Relaxed surfaces of Hf2Sb (C2/m)

Miller indices refer to the conventional cell with roughly a = 10.7 Å, b = 3.8 Å, c = 7.1 Å, beta = 114.5°. A slab's termination, or an adsorbate's site, needn't be the most stable one. Unless it was free, the lattice is the bulk crystal's, which may come from another functional.

A (001) slab (8 Hf and 4 Sb atoms), relaxed in r2SCAN:
12
Lattice="3.7327 0 0 -1.8664 5.39 0 0 0 26.3941" pbc="T T F"
Sb 1.866 2.821 7.44
Hf 0 0.602 8.068
Hf 0 3.845 9.514
Hf 1.866 1.412 10.24
Hf 1.866 4.7 11.795
Sb 0 2.403 12.247
Sb 0 5.177 14.147
Hf 1.866 2.88 14.599
Hf 0 0.777 16.154
Hf 0 3.734 16.881
Hf 1.866 1.588 18.326
Sb 1.866 4.758 18.954
